Relaxed structures from a DFT study of a free-standing (110) film of 8 cation layers cut from monoclinic (P21/c) HfO2; bare

They can include metastable forms, forms that only their symmetry keeps from distorting, and reference structures, such as a clean host or a free molecule. Many lattices were held, and may come from another functional. Learned potentials proposed many of the starting structures, and made any amorphous part.

A film (16 Hf and 32 O atoms), relaxed in r2SCAN+rVV10:
48
Lattice="5.2489 0 0 -0.8223 7.2154 0 0 0 26.9" pbc="T T F"
O 0.543 1.999 7.047
O 3.293 2.11 6.985
O 2.135 6.391 7.12
Hf 4.626 3.68 7.366
O -0.533 5.75 7.355
Hf 4.504 0.379 7.495
O 1.051 4.006 8.452
Hf 1.984 2.189 8.606
Hf 1.136 6.026 8.768
O 3.659 3.518 9.023
O 0.701 0.487 9.087
O 3.348 0.567 9.201
O 2.345 5.586 10.507
O -0.285 5.491 10.591
O 1.951 2.654 10.672
Hf 4.598 0.038 10.842
Hf 3.671 3.865 11.043
O 4.573 2.05 11.284
O 1.091 0.325 11.988
Hf 1.122 5.722 12.277
Hf 1.061 2.315 12.461
O 2.891 6.883 12.616
O -0.166 4.076 12.725
O 2.452 4.017 12.775
O 2.346 1.842 14.125
O 4.964 1.782 14.174
O 1.085 6.19 14.284
Hf 3.737 3.544 14.439
Hf 3.676 0.136 14.623
O 3.708 5.533 14.911
O 0.225 3.808 15.615
Hf 1.127 1.993 15.857
Hf 0.2 5.82 16.058
O 2.847 3.204 16.228
O 5.082 0.367 16.308
O 2.453 0.273 16.393
O 1.45 5.292 17.699
O 4.096 5.371 17.813
O 1.138 2.34 17.877
Hf 2.839 7.047 18.132
Hf 2.813 3.669 18.294
O 3.746 1.852 18.449
Hf 0.293 5.479 19.405
O 0.082 0.108 19.545
Hf 0.171 2.179 19.534
O 1.84 6.682 19.78
O 1.503 3.748 19.915
O 4.253 3.859 19.853
